Relaxed point defects in Tl2Ag2GeTe4 (Ibam)

Each is one defect in a periodic cell, named by the atoms that it adds and removes. Nearby atoms may have rearranged, and its site needn't be the most stable one. Unless it was free, the lattice is the bulk crystal's, which may come from another functional.

One Te vacancy (Ag12Ge6Te23Tl12, charge -2), relaxed in r2SCAN:
53
Lattice="0 12.9999 0 -9.0043 6.5 -7.3651 -9.0043 6.5 7.3651" pbc="T T T"
Te -7.284 14.57 -5.528
Te -9.972 18.394 -5.391
Te -10.669 11.42 -5.348
Ag -11.742 16.644 -4.066
Ag -8.882 16.162 -3.898
Ge -6.112 13.035 -3.794
Ge -8.362 6.823 -3.719
Ag -12.071 9.331 -3.671
Ge -11.974 13.001 -3.742
Ag -5.976 16.552 -3.715
Ag -9.427 10.281 -3.132
Ag -5.484 9.958 -2.908
Te -10.587 14.594 -2.228
Te -13.543 17.925 -2.224
Te -10.254 7.869 -2.064
Te -4.673 14.387 -2.079
Te -13.304 11.522 -2.04
Te -7.424 11.679 -1.955
Te -4.368 7.774 -1.875
Te -7.666 17.881 -1.888
Tl -16.5 17.791 -0.456
Tl -1.676 1.318 -0.212
Tl -13.355 14.465 -0.207
Tl -16.572 24.298 -0.212
Tl -13.422 20.767 -0.11
Tl -4.624 4.933 -0.032
Tl -1.613 8.145 0.035
Tl -7.539 14.804 -0.016
Tl -7.672 8.019 0.09
Tl -4.485 11.439 0.142
Tl -10.411 17.974 0.066
Tl -10.639 11.121 0.178
Te -10.481 8.142 1.848
Te -4.731 14.448 1.95
Te -13.457 11.683 1.991
Te -10.626 14.556 2.015
Te -13.896 17.829 1.995
Te -7.682 18.054 1.995
Te -4.414 8.024 2.057
Te -7.464 11.377 2.091
Ag -11.789 16.767 3.414
Ge -6.028 12.923 3.609
Ag -12.077 9.51 3.697
Ge -11.994 13.056 3.659
Ag -8.946 16.113 3.724
Ag -6.022 16.553 3.669
Ag -6.193 9.331 3.805
Ag -9.076 9.767 3.82
Ge -9.206 19.469 3.832
Te -10.718 11.493 5.335
Te -7.32 14.432 5.286
Te -10.533 17.65 5.705
Te -7.685 7.976 5.763

One Ag vacancy (Ag11Ge6Te24Tl12, charge -1), relaxed in r2SCAN:
53
Lattice="0 12.9999 0 -9.0043 6.5 -7.3651 -9.0043 6.5 7.3651" pbc="T T T"
Te -7.643 8.065 -5.415
Te -7.364 14.496 -5.315
Te -10.374 18.17 -5.309
Te -10.704 11.435 -5.244
Ge -8.985 6.676 -3.686
Ag -5.898 9.425 -3.739
Ge -12.064 12.994 -3.708
Ge -6.004 12.991 -3.654
Ag -9.026 16.073 -3.681
Ag -12 16.581 -3.699
Ag -5.976 16.584 -3.748
Ag -12.09 9.43 -3.596
Te -7.313 11.39 -2.108
Te -10.677 14.481 -2.06
Te -7.617 18.121 -2.081
Te -4.275 7.945 -2.025
Te -10.347 8.028 -1.951
Te -13.42 11.561 -1.998
Te -4.681 14.527 -2.018
Te -13.706 18.014 -1.996
Tl -10.477 18.03 -0.293
Tl -10.523 11.423 -0.223
Tl -4.585 11.44 -0.126
Tl -7.526 14.3 -0.067
Tl -1.471 1.593 0.044
Tl -4.392 4.93 0.049
Tl -7.536 8.017 0.033
Tl -13.571 21.053 0.027
Tl -1.507 7.814 0.144
Tl -13.443 14.542 0.057
Tl -16.458 17.908 0.136
Tl -16.556 24.555 0.201
Te -10.35 7.976 2.006
Te -4.376 8.052 2.027
Te -13.263 11.543 1.974
Te -7.353 11.491 2.001
Te -10.623 14.496 2.012
Te -4.715 14.49 2.018
Te -7.696 18.023 1.981
Te -13.617 18.101 2.001
Ag -12.002 16.528 3.647
Ag -12.003 9.463 3.67
Ag -8.988 9.98 3.67
Ge -11.922 12.982 3.682
Ge -6.039 12.989 3.677
Ag -8.989 15.987 3.708
Ag -6.049 16.542 3.675
Ge -9.039 19.461 3.679
Ag -6.05 9.452 3.766
Te -7.698 7.919 5.375
Te -10.618 11.475 5.372
Te -7.359 14.463 5.356
Te -10.365 17.993 5.37

One Tl vacancy (Ag12Ge6Te24Tl11, charge -1), relaxed in r2SCAN:
53
Lattice="0 12.9999 0 -9.0043 6.5 -7.3651 -9.0043 6.5 7.3651" pbc="T T T"
Te -10.686 11.528 -5.373
Te -7.312 14.511 -5.377
Te -10.317 18.038 -5.387
Te -7.622 7.988 -5.338
Ge -8.986 6.499 -3.696
Ag -12.015 9.461 -3.66
Ag -9.033 10.029 -3.716
Ge -12.018 13.006 -3.679
Ge -6.021 13.004 -3.684
Ag -9.012 15.934 -3.691
Ag -11.987 16.53 -3.747
Ag -5.992 9.466 -3.622
Ag -5.987 16.528 -3.648
Te -13.36 11.479 -2.052
Te -4.322 7.943 -2.004
Te -10.328 7.966 -2.019
Te -7.378 11.52 -2.022
Te -4.664 14.437 -1.98
Te -10.708 14.507 -2.023
Te -13.653 17.972 -2.04
Te -7.677 18.001 -2.002
Tl -4.455 4.954 -0.077
Tl -16.456 17.972 -0.051
Tl -10.523 17.955 -0.069
Tl -1.401 1.526 0.018
Tl -1.539 8.01 0.038
Tl -4.546 11.488 -0.036
Tl -10.642 11.658 -0.033
Tl -7.526 14.507 0.035
Tl -16.397 24.626 -0.014
Tl -7.546 8.008 0.068
Tl -13.489 21.033 0.059
Te -10.376 7.976 2.024
Te -4.361 7.969 1.987
Te -13.356 11.522 2.031
Te -7.356 11.559 2.014
Te -4.648 14.477 1.976
Te -10.685 14.552 2.009
Te -13.7 18.018 2.019
Te -7.72 18.013 1.988
Ag -6.023 16.532 3.61
Ag -12.059 9.488 3.694
Ag -6.022 9.468 3.659
Ag -8.995 10.012 3.66
Ge -11.974 13.019 3.651
Ge -5.96 13.001 3.68
Ag -8.972 15.901 3.729
Ag -12.031 16.548 3.681
Ge -9.04 19.474 3.688
Te -7.648 7.939 5.326
Te -10.644 11.515 5.339
Te -7.264 14.469 5.388
Te -10.336 17.975 5.371

One Ge vacancy (Ag12Ge5Te24Tl12, charge -4), relaxed in r2SCAN:
53
Lattice="0 12.9999 0 -9.0043 6.5 -7.3651 -9.0043 6.5 7.3651" pbc="T T T"
Te -7.525 8.312 -5.66
Te -10.469 17.745 -5.65
Te -10.647 11.51 -5.273
Te -7.351 14.554 -5.273
Ag -12.003 9.434 -3.723
Ag -9.025 9.736 -3.696
Ge -12.046 13.011 -3.683
Ge -5.984 13.006 -3.685
Ag -9.023 16.286 -3.665
Ag -12.009 16.569 -3.651
Ag -5.963 16.6 -3.716
Ag -5.961 9.404 -3.648
Te -13.449 11.542 -2.051
Te -7.343 11.458 -2.093
Te -10.647 14.51 -2.087
Te -4.295 7.937 -2.004
Te -4.548 14.399 -2.025
Te -13.695 18.036 -2.012
Te -10.459 8.271 -1.713
Te -7.507 17.709 -1.705
Tl -10.459 18.156 -0.454
Tl -7.531 7.842 -0.372
Tl -10.557 11.267 -0.271
Tl -7.433 14.71 -0.241
Tl -4.522 5.024 -0.029
Tl -4.466 11.495 -0.004
Tl -13.557 14.439 0.015
Tl -13.449 20.969 0.015
Tl -16.432 17.799 0.226
Tl -1.547 8.237 0.285
Tl -1.469 1.346 0.437
Tl -16.553 24.667 0.393
Te -7.764 18.055 1.939
Te -10.298 7.997 1.957
Te -4.467 7.953 2.041
Te -7.361 11.494 2.023
Te -13.301 11.561 2.003
Te -4.694 14.474 2.009
Te -10.668 14.56 2.011
Te -13.566 18.089 2.031
Ag -11.98 9.451 3.639
Ag -6.076 16.569 3.58
Ag -8.991 9.991 3.681
Ge -11.911 13.005 3.678
Ge -6.071 13.009 3.684
Ag -8.993 16.011 3.677
Ag -11.98 16.56 3.745
Ge -9.033 19.505 3.685
Ag -6.079 9.449 3.774
Te -10.649 11.463 5.348
Te -7.348 14.533 5.343
Te -7.751 7.953 5.427
Te -10.288 18.008 5.413

One Ge vacancy (Ag12Ge5Te24Tl12, charge -3, atomic moments summing to 0.7 μB), relaxed in r2SCAN:
53
Lattice="0 12.9999 0 -9.0043 6.5 -7.3651 -9.0043 6.5 7.3651" pbc="T T T"
Te -7.557 8.295 -5.659
Te -10.432 17.727 -5.654
Te -10.638 11.507 -5.274
Te -7.329 14.56 -5.293
Ag -11.989 9.433 -3.713
Ag -5.979 9.401 -3.671
Ag -9.008 9.775 -3.689
Ge -12.035 13.01 -3.682
Ge -5.981 13.002 -3.683
Ag -9.008 16.239 -3.663
Ag -11.995 16.572 -3.673
Ag -5.986 16.601 -3.69
Te -7.314 11.448 -2.067
Te -13.439 11.535 -2.056
Te -10.65 14.522 -2.075
Te -4.307 7.952 -2.017
Te -4.571 14.432 -2.031
Te -13.683 18.021 -2.021
Te -10.435 8.282 -1.714
Te -7.545 17.718 -1.693
Tl -10.478 18.146 -0.421
Tl -7.545 7.838 -0.323
Tl -10.561 11.288 -0.246
Tl -7.449 14.706 -0.208
Tl -4.544 5.111 -0.068
Tl -4.44 11.595 0.023
Tl -13.577 14.373 0.039
Tl -13.421 20.9 0.005
Tl -1.547 8.214 0.247
Tl -16.44 17.797 0.196
Tl -16.549 24.67 0.344
Tl -1.477 1.351 0.403
Te -7.774 18.048 1.93
Te -10.308 7.994 1.959
Te -4.451 7.957 2.042
Te -13.317 11.546 2.018
Te -7.344 11.488 2.024
Te -4.687 14.486 2.015
Te -10.668 14.554 2.017
Te -13.581 18.065 2.037
Ag -11.976 9.452 3.643
Ag -6.082 16.577 3.573
Ag -8.997 9.99 3.668
Ge -11.924 13.006 3.678
Ge -6.054 13.009 3.687
Ag -8.997 16.011 3.691
Ag -11.974 16.558 3.743
Ge -9.036 19.499 3.681
Ag -6.08 9.438 3.773
Te -10.649 11.466 5.342
Te -7.328 14.537 5.346
Te -7.762 7.96 5.418
Te -10.296 18.011 5.412

One interstitial Te atom (Ag12Ge6Te25Tl12, charge -2), relaxed in r2SCAN:
55
Lattice="0 12.9999 0 -9.0043 6.5 -7.3651 -9.0043 6.5 7.3651" pbc="T T T"
Te -7.279 14.467 -5.443
Te -10.319 17.976 -5.362
Te -7.536 7.966 -5.301
Te -10.518 11.36 -5.328
Ag -5.92 16.599 -3.96
Ag -12.015 9.279 -3.659
Ge -6.002 13.03 -3.701
Ag -8.926 15.901 -3.732
Ge -8.908 19.426 -3.729
Ag -8.899 9.954 -3.552
Ge -11.865 12.816 -3.65
Ag -6.002 9.493 -3.506
Ag -11.778 16.427 -3.536
Te -4.604 14.584 -2.17
Te -7.563 17.898 -2.1
Te -10.261 7.871 -2.031
Te -13.321 11.377 -2.037
Te -10.448 14.275 -2.008
Te -4.355 7.971 -1.856
Te -7.294 11.607 -1.949
Te -13.392 17.993 -1.844
Tl -13.274 14.841 -0.296
Tl -16.261 17.967 -0.262
Tl -4.42 11.673 -0.196
Tl -10.459 10.997 -0.135
Tl -7.378 14.926 -0.12
Tl -10.433 17.94 -0.11
Tl -13.514 21.075 -0.139
Tl -16.436 24.541 -0.126
Tl -7.394 7.719 0.029
Tl -1.394 7.768 0.019
Tl -1.472 1.525 0.266
Tl -4.443 4.777 0.276
Te -6.739 10.455 1.759
Te -4.686 14.596 1.773
Te -10.34 7.916 1.9
Te -13.238 11.717 1.885
Te -8.624 12.713 1.9
Te -13.65 17.959 2.12
Te -7.641 17.991 2.148
Te -4.194 7.876 2.156
Te -10.747 14.856 2.283
Ag -12.043 9.527 3.396
Ag -9.145 10.144 3.406
Ge -6.13 12.933 3.53
Ge -8.963 6.612 3.701
Ag -6.012 16.281 3.698
Ge -12.061 13.085 3.753
Ag -8.978 16.128 4.046
Ag -12.163 16.732 4.149
Ag -5.601 9.329 4.15
Te -10.714 11.472 5.309
Te -7.678 8.078 5.438
Te -10.308 18.259 5.487
Te -7.307 14.56 5.585

One interstitial Te atom (Ag12Ge6Te25Tl12, charge -1, atomic moments summing to 0.6 μB), relaxed in r2SCAN:
55
Lattice="0 12.9999 0 -9.0043 6.5 -7.3651 -9.0043 6.5 7.3651" pbc="T T T"
Te -7.264 14.473 -5.458
Te -10.313 17.98 -5.353
Te -7.511 7.95 -5.297
Te -10.531 11.342 -5.336
Ag -5.92 16.616 -3.96
Ag -8.927 15.897 -3.754
Ge -8.897 6.425 -3.721
Ag -12.025 9.277 -3.686
Ge -5.972 13.04 -3.716
Ag -8.884 9.948 -3.573
Ge -11.855 12.804 -3.649
Ag -5.992 9.486 -3.495
Ag -11.791 16.428 -3.541
Te -4.592 14.597 -2.166
Te -7.578 17.887 -2.083
Te -10.263 7.885 -2.045
Te -13.311 11.378 -2.026
Te -7.291 11.617 -1.981
Te -10.455 14.289 -2.012
Te -13.469 18.065 -1.957
Te -4.361 7.935 -1.844
Tl -13.271 14.819 -0.289
Tl -10.453 11.056 -0.168
Tl -4.434 11.662 -0.248
Tl -16.256 17.941 -0.163
Tl -7.383 14.915 -0.144
Tl -10.479 17.974 -0.113
Tl -13.493 21.12 -0.105
Tl -16.44 24.59 -0.11
Tl -7.437 7.755 0.01
Tl -1.42 7.794 0.034
Tl -4.463 4.843 0.209
Tl -1.449 1.523 0.291
Te -6.711 10.451 1.793
Te -10.341 7.93 1.902
Te -13.228 11.727 1.881
Te -8.61 12.716 1.916
Te -4.738 14.502 1.853
Te -13.612 17.938 2.135
Te -7.678 17.992 2.12
Te -4.195 7.858 2.166
Te -10.711 14.847 2.31
Ag -12.04 9.54 3.398
Ag -9.132 10.159 3.414
Ge -6.159 12.907 3.522
Ge -8.983 6.604 3.698
Ag -6.007 16.359 3.674
Ge -12.047 13.073 3.76
Ag -8.969 16.122 4.099
Ag -5.599 9.269 4.186
Ag -12.157 16.69 4.18
Te -10.701 11.473 5.323
Te -7.694 8.045 5.453
Te -7.253 14.483 5.497
Te -10.306 18.24 5.493

One interstitial Ag atom (Ag13Ge6Te24Tl12, charge +1), loosely relaxed in r2SCAN:
55
Lattice="0 12.9999 0 -9.0043 6.5 -7.3651 -9.0043 6.5 7.3651" pbc="T T T"
Te -10.074 17.96 -5.488
Te -7.328 14.481 -5.35
Te -7.53 8.061 -5.303
Te -10.658 11.546 -5.322
Ag -12.031 19.473 -4.071
Ag -11.97 9.411 -3.802
Ge -6.012 12.892 -3.759
Ag -11.932 16.541 -3.829
Ge -8.76 6.419 -3.717
Ag -9.01 10 -3.681
Ge -12.036 12.977 -3.637
Ag -8.947 15.888 -3.592
Ag -5.958 16.425 -3.597
Ag -5.943 9.452 -3.494
Te -13.749 18.032 -2.174
Te -10.284 7.858 -2.14
Te -4.552 14.329 -2.149
Te -13.234 11.377 -1.971
Te -7.378 11.524 -2.004
Te -10.761 14.547 -2.006
Te -4.207 8.029 -1.905
Te -7.582 17.958 -1.92
Tl -7.508 14.539 -0.462
Tl -16.452 24.467 -0.508
Tl -16.665 18.007 -0.161
Tl -4.458 5.048 0.008
Tl -7.488 8.034 -0.038
Tl -4.588 11.534 -0.024
Tl -13.568 20.887 0.03
Tl -13.505 14.464 0.118
Tl -1.404 1.555 0.184
Tl -10.438 17.831 0.172
Tl -1.522 8.059 0.252
Tl -10.636 11.353 0.281
Te -10.382 7.965 1.863
Te -7.438 11.501 1.941
Te -4.917 14.621 1.922
Te -13.789 17.916 1.858
Te -10.639 14.4 1.997
Te -4.413 7.956 2.075
Te -13.472 11.61 2.101
Te -7.674 18.094 2.086
Ag -12.043 9.471 3.528
Ag -12.034 16.52 3.481
Ag -6.163 9.472 3.63
Ag -9.09 10.009 3.584
Ge -6.215 13.054 3.617
Ge -12.001 13.016 3.737
Ag -9.076 16.02 3.662
Ge -9.113 19.564 3.67
Ag -6.128 16.612 3.828
Te -10.481 18.021 5.249
Te -10.724 11.404 5.338
Te -7.754 7.983 5.386
Te -7.48 14.478 5.37

One interstitial Tl atom (Ag12Ge6Te24Tl13, charge +3), relaxed in r2SCAN:
55
Lattice="0 12.9999 0 -9.0043 6.5 -7.3651 -9.0043 6.5 7.3651" pbc="T T T"
Te -7.49 8.023 -5.443
Te -10.77 11.502 -5.387
Te -7.365 14.538 -5.318
Te -10.128 18.061 -5.307
Ag -8.976 10.025 -3.9
Ge -8.568 6.5 -3.671
Ag -11.963 9.514 -3.665
Ag -5.887 9.482 -3.713
Ge -12.048 12.995 -3.682
Ge -5.997 13.01 -3.697
Ag -11.941 16.474 -3.701
Ag -5.911 16.511 -3.65
Tl -11.998 19.553 -3.681
Ag -8.976 15.964 -3.528
Te -7.376 11.477 -2.105
Te -13.853 18.004 -2.096
Te -10.079 7.983 -2.037
Te -4.312 7.981 -2.006
Te -13.282 11.448 -1.981
Te -4.636 14.413 -1.981
Te -10.724 14.473 -1.997
Te -7.514 17.952 -1.905
Tl -16.357 24.544 -0.356
Tl -7.643 14.419 -0.342
Tl -1.41 1.633 -0.189
Tl -4.461 4.933 -0.2
Tl -4.58 11.38 -0.243
Tl -1.531 8.023 -0.088
Tl -10.563 11.451 0.151
Tl -13.44 14.602 0.162
Tl -10.409 17.842 0.206
Tl -13.577 21.087 0.19
Tl -7.375 7.91 0.342
Tl -16.667 18.004 0.352
Te -7.479 11.505 1.87
Te -10.4 7.943 1.973
Te -4.293 8.04 1.991
Te -13.358 11.555 2.033
Te -10.639 14.502 2.023
Te -13.657 18.081 1.962
Te -4.893 14.534 2.067
Te -7.657 18.015 2.087
Ag -6.136 9.455 3.476
Ag -9.082 10.019 3.573
Ag -12.016 9.448 3.698
Ge -11.98 13.014 3.686
Ge -6.4 12.996 3.663
Ag -12.009 16.587 3.655
Ge -9.062 19.514 3.687
Ag -9.086 15.982 3.785
Ag -6.142 16.544 3.912
Te -7.652 7.999 5.303
Te -10.63 11.506 5.328
Te -10.387 18.063 5.392
Te -7.489 14.467 5.461

One interstitial Tl atom (Ag12Ge6Te24Tl13, charge +1), loosely relaxed in r2SCAN:
55
Lattice="0 12.9999 0 -9.0043 6.5 -7.3651 -9.0043 6.5 7.3651" pbc="T T T"
Te -10.739 11.504 -5.379
Te -7.769 8.185 -5.348
Te -7.352 14.519 -5.267
Te -10.496 18.122 -5.138
Ag -5.913 9.534 -3.807
Ge -12.006 13.033 -3.71
Ag -5.918 16.555 -3.683
Ge -8.942 6.597 -3.648
Ag -11.967 9.429 -3.599
Ag -9.097 10.159 -3.567
Ge -5.986 13.01 -3.644
Ag -9.009 16.064 -3.569
Ag -11.998 16.505 -3.398
Te -4.313 8.053 -2.098
Te -13.303 11.51 -2.039
Te -7.265 11.475 -1.98
Te -10.549 14.365 -2.006
Te -4.624 14.474 -1.978
Te -7.555 18.097 -2.034
Te -10.276 8.011 -1.929
Te -13.653 18.137 -1.87
Tl -4.515 4.955 -0.22
Tl -10.488 11.351 -0.077
Tl -4.425 11.504 -0.06
Tl -1.558 1.535 0.017
Tl -13.185 14.887 -0.047
Tl -10.353 18.036 0.009
Tl -16.541 18.149 0.017
Tl -13.626 21.198 0
Tl -17.818 23.09 0.003
Tl -1.822 7.646 0.065
Tl -7.452 8.186 0.093
Tl -15.73 12.373 0.065
Tl -7.404 14.528 0.05
Te -7.206 11.545 1.943
Te -13.671 18.154 1.941
Te -10.326 8.054 1.979
Te -13.239 11.552 2.042
Te -10.534 14.476 1.96
Te -4.585 14.536 2.004
Te -7.556 18.175 2.023
Te -4.371 8.119 2.117
Ag -11.974 16.533 3.416
Ag -8.967 10.127 3.517
Ge -5.903 13.008 3.649
Ag -8.928 16.077 3.582
Ag -5.98 16.553 3.633
Ge -8.962 6.608 3.664
Ag -11.985 9.466 3.737
Ge -11.904 13.076 3.675
Ag -5.979 9.581 3.855
Te -10.467 18.11 5.171
Te -10.597 11.521 5.312
Te -7.316 14.484 5.251
Te -7.758 8.147 5.39

One interstitial Tl atom (Ag12Ge6Te24Tl13, charge +2, atomic moments summing to 0.6 μB), relaxed in r2SCAN:
55
Lattice="0 12.9999 0 -9.0043 6.5 -7.3651 -9.0043 6.5 7.3651" pbc="T T T"
Te -7.48 8.034 -5.427
Te -10.728 11.499 -5.372
Te -10.043 17.981 -5.358
Te -7.326 14.495 -5.343
Ag -8.938 10.046 -3.845
Ge -8.604 6.496 -3.681
Ag -11.956 9.517 -3.663
Ag -5.91 9.496 -3.667
Ge -12.029 12.993 -3.685
Ge -5.957 13.003 -3.701
Ag -11.947 16.483 -3.691
Ag -5.92 16.501 -3.696
Tl -11.998 19.516 -3.685
Ag -8.926 15.944 -3.552
Te -7.344 11.521 -2.069
Te -10.019 8.026 -2.005
Te -4.325 7.962 -1.986
Te -13.298 11.469 -1.994
Te -4.611 14.435 -1.995
Te -10.696 14.478 -2.013
Te -13.942 17.92 -2.047
Te -7.487 17.957 -1.927
Tl -16.397 24.498 -0.356
Tl -7.582 14.529 -0.317
Tl -4.452 4.942 -0.165
Tl -1.537 7.978 -0.055
Tl -4.594 11.47 -0.124
Tl -1.399 1.537 -0.029
Tl -13.587 20.991 0.048
Tl -10.561 11.481 0.113
Tl -13.439 14.561 0.126
Tl -10.384 17.939 0.071
Tl -16.6 17.969 0.271
Tl -7.406 8.024 0.375
Te -7.504 11.517 1.891
Te -10.445 7.954 1.97
Te -4.31 8.028 2.008
Te -13.355 11.572 2.007
Te -10.643 14.5 2.019
Te -4.957 14.588 2.037
Te -13.632 18.048 1.972
Te -7.699 18.052 2.078
Ag -6.165 9.43 3.509
Ag -9.086 10.003 3.584
Ag -12.029 9.488 3.684
Ge -11.986 13.017 3.686
Ge -6.361 12.993 3.67
Ag -12.022 16.535 3.665
Ge -9.126 19.509 3.692
Ag -9.078 16.004 3.762
Ag -6.153 16.564 3.876
Te -7.712 7.972 5.319
Te -10.638 11.509 5.334
Te -7.506 14.468 5.445
Te -10.429 18.035 5.393

One interstitial Ge atom (Ag12Ge7Te24Tl12, charge +2), relaxed in r2SCAN:
55
Lattice="0 12.9999 0 -9.0043 6.5 -7.3651 -9.0043 6.5 7.3651" pbc="T T T"
Te -7.545 8.036 -5.404
Te -10.731 11.506 -5.371
Te -7.414 14.483 -5.335
Te -10.213 18.05 -5.335
Ag -8.971 10.039 -3.82
Ge -8.699 6.5 -3.681
Ag -11.979 9.498 -3.703
Ge -12.029 13.002 -3.685
Ge -6.037 12.991 -3.694
Ag -11.975 16.496 -3.667
Ag -5.937 16.498 -3.73
Ge -11.999 19.507 -3.688
Ag -5.935 9.486 -3.649
Ag -8.959 15.97 -3.536
Te -10.21 7.953 -2.029
Te -4.333 7.953 -1.993
Te -13.302 11.463 -2.013
Te -7.398 11.506 -2.039
Te -4.655 14.423 -2.016
Te -10.725 14.49 -1.992
Te -13.776 18.03 -2.035
Te -7.521 17.973 -1.965
Tl -4.583 11.426 -0.159
Tl -7.568 14.501 -0.232
Tl -16.384 24.517 -0.241
Tl -1.39 1.56 -0.123
Tl -4.467 4.907 -0.127
Tl -1.555 8.003 -0.067
Tl -10.553 11.493 0.071
Tl -13.47 14.584 0.119
Tl -10.387 17.93 0.088
Tl -16.591 18.024 0.171
Tl -13.579 21.058 0.168
Tl -7.399 8.025 0.293
Te -7.472 11.523 1.933
Te -10.374 7.949 1.994
Te -4.305 8.036 2.005
Te -13.342 11.552 1.986
Te -10.664 14.502 2.018
Te -4.779 14.474 2.023
Te -7.647 18.025 2.033
Te -13.675 18.052 1.993
Ag -6.102 9.484 3.545
Ag -9.053 10.003 3.647
Ag -12.021 9.452 3.684
Ge -11.997 13.002 3.681
Ge -6.28 12.999 3.677
Ag -9.047 15.981 3.718
Ag -12.023 16.56 3.682
Ge -9.026 19.491 3.684
Ag -6.091 16.535 3.803
Te -7.629 7.963 5.323
Te -10.66 11.502 5.347
Te -7.444 14.485 5.423
Te -10.358 18.031 5.379

Te in place of one Ag atom (Ag11Ge6Te25Tl12, charge +1), relaxed in r2SCAN:
54
Lattice="0 12.9999 0 -9.0043 6.5 -7.3651 -9.0043 6.5 7.3651" pbc="T T T"
Te -7.616 7.89 -5.55
Te -10.74 11.645 -5.386
Te -10.281 17.993 -5.372
Te -7.37 14.44 -5.321
Ag -5.768 9.333 -4.088
Ge -8.89 6.494 -3.788
Ge -12.156 13.045 -3.697
Ge -5.881 13.029 -3.737
Ag -11.985 16.529 -3.737
Ag -5.983 16.512 -3.703
Ag -9.01 15.955 -3.616
Ag -12.304 9.309 -3.457
Te -9.381 10.406 -3.163
Te -10.352 7.868 -2.06
Te -4.363 7.989 -2.103
Te -13.623 18.036 -2.054
Te -13.442 11.516 -2.036
Te -10.721 14.429 -2.025
Te -4.646 14.492 -1.987
Te -7.646 18.02 -2.037
Te -7.011 11.56 -1.882
Tl -1.418 1.585 -0.152
Tl -4.568 5.014 -0.243
Tl -1.585 8.173 -0.13
Tl -7.544 14.459 -0.087
Tl -10.432 17.764 -0.093
Tl -10.554 11.549 -0.034
Tl -16.382 17.895 -0.033
Tl -13.457 14.496 0.118
Tl -13.606 21.124 0.064
Tl -16.506 24.448 0.059
Tl -7.531 8.061 0.284
Tl -4.352 11.505 0.326
Te -7.728 18.011 1.942
Te -13.576 18.086 1.922
Te -10.394 8.005 2.05
Te -4.409 8.042 1.962
Te -13.305 11.498 2.023
Te -7.406 11.512 2.026
Te -10.619 14.472 2.004
Te -4.727 14.488 1.964
Ag -11.946 16.552 3.576
Ag -6.041 9.499 3.717
Ge -11.958 12.984 3.678
Ge -6.027 12.989 3.659
Ag -9.016 15.935 3.747
Ag -6.146 16.542 3.677
Ge -9.05 19.457 3.653
Ag -11.967 9.517 3.798
Ag -8.99 9.983 3.751
Te -7.635 7.881 5.317
Te -10.6 11.581 5.411
Te -7.332 14.446 5.369
Te -10.369 17.991 5.353

Te in place of one Tl atom (Ag12Ge6Te25Tl11, charge +1), relaxed in r2SCAN:
54
Lattice="0 12.9999 0 -9.0043 6.5 -7.3651 -9.0043 6.5 7.3651" pbc="T T T"
Te -10.649 11.568 -5.352
Te -10.453 18.199 -5.402
Te -7.618 7.987 -5.341
Te -7.423 14.468 -5.332
Ag -9.009 16.197 -3.928
Ag -11.888 9.444 -3.753
Ag -11.991 16.532 -3.797
Ge -9.006 6.544 -3.689
Ag -8.991 10.028 -3.723
Ge -12.05 12.966 -3.692
Ge -6.041 13.005 -3.667
Ag -5.994 9.46 -3.623
Ag -6.006 16.504 -3.647
Te -10.606 14.582 -2.123
Te -13.662 17.998 -2.071
Te -4.355 7.908 -2.021
Te -10.339 7.989 -1.977
Te -13.37 11.45 -1.999
Te -7.382 11.516 -1.995
Te -4.726 14.471 -1.963
Te -7.707 17.999 -2.025
Tl -4.467 4.93 -0.062
Tl -16.446 17.849 -0.127
Tl -10.552 18.065 -0.104
Tl -1.375 1.735 0.025
Tl -10.498 11.061 -0.02
Tl -4.625 11.283 -0.042
Te -12.471 13.706 -0.016
Tl -7.527 14.447 0.009
Tl -16.537 24.608 -0.018
Tl -7.562 8.061 0.097
Tl -1.595 8.149 0.055
Tl -13.588 20.876 0.079
Te -4.403 7.935 2.006
Te -10.438 8.071 2.019
Te -13.353 11.458 1.967
Te -7.335 11.592 1.994
Te -4.694 14.618 2.021
Te -13.737 18.009 2.031
Te -7.827 18.046 2.017
Te -10.627 14.654 2.081
Ge -12.011 12.982 3.641
Ag -6.094 16.581 3.606
Ag -6.026 9.483 3.666
Ag -8.956 10.039 3.669
Ge -5.968 13.055 3.668
Ag -12.055 16.554 3.734
Ge -9.116 19.559 3.696
Ag -11.979 9.449 3.896
Ag -8.975 16.18 3.988
Te -7.656 7.951 5.337
Te -10.629 11.56 5.32
Te -7.379 14.437 5.366
Te -10.494 18.134 5.396

Ag in place of one Te atom (Ag13Ge6Te23Tl12, charge +1), relaxed in r2SCAN:
54
Lattice="0 12.9999 0 -9.0043 6.5 -7.3651 -9.0043 6.5 7.3651" pbc="T T T"
Ag -7.238 8.089 -5.545
Te -10.643 11.452 -5.368
Te -7.418 14.503 -5.385
Te -10.133 18.339 -5.374
Ag -8.949 9.738 -3.883
Ge -8.724 6.888 -3.767
Ag -11.824 16.673 -3.823
Ge -11.905 13.038 -3.693
Ge -6.167 12.952 -3.716
Ag -8.954 16.171 -3.693
Ag -6.023 16.517 -3.701
Ag -11.985 9.474 -3.609
Ag -5.944 9.518 -3.505
Te -7.526 11.401 -2.107
Te -7.552 18.222 -2.08
Te -4.374 7.87 -2.017
Te -10.312 8.004 -1.955
Te -13.293 11.6 -2.024
Te -4.886 14.392 -1.961
Te -10.592 14.564 -2.034
Te -13.598 17.989 -2.048
Tl -10.38 17.961 -0.342
Tl -1.72 1.456 -0.156
Tl -16.481 17.799 -0.221
Tl -4.557 4.996 -0.056
Tl -10.554 11.396 -0.054
Tl -16.56 24.254 -0.086
Tl -1.502 7.899 -0.014
Tl -4.724 11.404 -0.024
Tl -13.571 20.981 -0.001
Tl -13.464 14.436 0.08
Tl -7.634 8.096 0.217
Tl -7.517 14.781 0.268
Te -4.25 8.068 2.042
Te -13.399 11.517 1.977
Te -10.715 14.488 2.015
Te -4.649 14.523 2.036
Te -13.808 17.907 2.035
Te -7.391 11.541 2.078
Te -7.701 18.077 2.072
Te -10.458 7.967 2.159
Ag -8.972 9.95 3.748
Ge -12.013 12.947 3.659
Ge -5.952 12.994 3.683
Ag -9.005 15.961 3.679
Ag -12.003 16.526 3.671
Ag -5.991 16.587 3.692
Ag -6.014 9.417 3.778
Ge -9.074 19.475 3.787
Ag -12.125 9.406 3.867
Te -7.318 14.469 5.335
Te -10.705 11.463 5.37
Te -10.404 17.956 5.432
Te -7.657 7.914 5.505
